Relaxed crystal structures

BaSr4O5 (R-3m), relaxed in r2SCAN:
{"group": "R-3m", "cell": {"a": 3.697, "c": 45.482}, "sites": [["Ba", "3a", 0, 0, 0], ["Sr", "6c", 0, 0, 0.1991], ["Sr", "6c", 0, 0, 0.4026], ["O", "6c", 0, 0, 0.1017], ["O", "6c", 0, 0, 0.2965], ["O", "3b", 0, 0, 0.5]]}

SrAl2O4 (P21), relaxed in HSEsol:
{"group": "P2_1", "cell": {"a": 5.129, "b": 8.746, "c": 8.383, "beta": 93.58}, "sites": [["Sr", "2a", 0.1992, 0, 0.0306], ["Sr", "2a", 0.2518, 0.9926, 0.4879], ["Al", "2a", 0.1996, 0.3224, 0.32], ["Al", "2a", 0.2214, 0.3239, 0.7087], ["Al", "2a", 0.272, 0.6537, 0.2004], ["Al", "2a", 0.2883, 0.6613, 0.8102], ["O", "2a", 0.0623, 0.197, 0.8294], ["O", "2a", 0.0978, 0.8275, 0.7956], ["O", "2a", 0.0992, 0.5087, 0.733], ["O", "2a", 0.1157, 0.274, 0.5131], ["O", "2a", 0.3462, 0.5018, 0.3296], ["O", "2a", 0.3561, 0.6047, 0.0085], ["O", "2a", 0.4081, 0.1754, 0.2692], ["O", "2a", 0.4368, 0.8219, 0.264]]}

Ba5Ga6O14 (P21/c), relaxed in r2SCAN:
{"group": "P2_1/c", "cell": {"a": 8.38, "b": 8.396, "c": 11.449, "beta": 93.68}, "sites": [["Ba", "2a", 0, 0, 0], ["Ba", "4e", 0.1625, 0.0851, 0.4615], ["Ba", "4e", 0.4103, 0.7547, 0.0013], ["Ga", "4e", 0.1081, 0.7315, 0.7414], ["Ga", "4e", 0.2633, 0.0895, 0.7489], ["Ga", "4e", 0.3904, 0.0553, 0.217], ["O", "4e", 0.0976, 0.1799, 0.8277], ["O", "4e", 0.111, 0.7264, 0.8998], ["O", "4e", 0.1618, 0.5781, 0.1663], ["O", "4e", 0.2312, 0.5851, 0.6635], ["O", "4e", 0.3323, 0.2468, 0.6475], ["O", "4e", 0.4211, 0.0536, 0.3743], ["O", "4e", 0.4246, 0.0155, 0.8539]]}
